Relaxed crystal structures

ScP2 (P21/c), relaxed in r2SCAN:
{"group": "P2_1/n", "cell": {"a": 3.67, "b": 6.178, "c": 9.113, "beta": 82.84}, "sites": [["Sc", "4e", 0.2284, 0.2005, 0.3515], ["P", "4e", 0.3004, 0.1376, 0.6628], ["P", "4e", 0.1766, 0.1245, 0.045]]}

ScP2 (C2/m), relaxed in r2SCAN:
{"group": "C2/m", "cell": {"a": 9.281, "b": 3.485, "c": 7.29, "beta": 104.34}, "sites": [["Sc", "4i", 0.1657, 0, 0.1737], ["P", "4i", 0.4446, 0, 0.1177], ["P", "4i", 0.1825, 0, 0.5377]]}

Sc2P3 (Pmn21), relaxed in r2SCAN:
{"group": "Pmn2_1", "cell": {"a": 3.683, "b": 26.811, "c": 3.773}, "sites": [["P", "2a", 0, 0.0448, 0.08], ["P", "2a", 0, 0.9617, 0.9541], ["Sc", "2a", 0, 0.1538, 0.957], ["P", "2a", 0, 0.2515, 0.9498], ["Sc", "2a", 0, 0.3511, 0.9496], ["P", "2a", 0, 0.4503, 0.9493], ["Sc", "2a", 0, 0.5497, 0.9492], ["P", "2a", 0, 0.6494, 0.9494], ["Sc", "2a", 0, 0.7487, 0.9496], ["P", "2a", 0, 0.85, 0.9539]]}

Ti3P4 (I-43d), relaxed in r2SCAN:
{"group": "I-43d", "cell": {"a": 7.464}, "sites": [["Ti", "12a", 0.375, 0, 0.25], ["P", "16c", 0.0795, 0.0795, 0.0795]]}
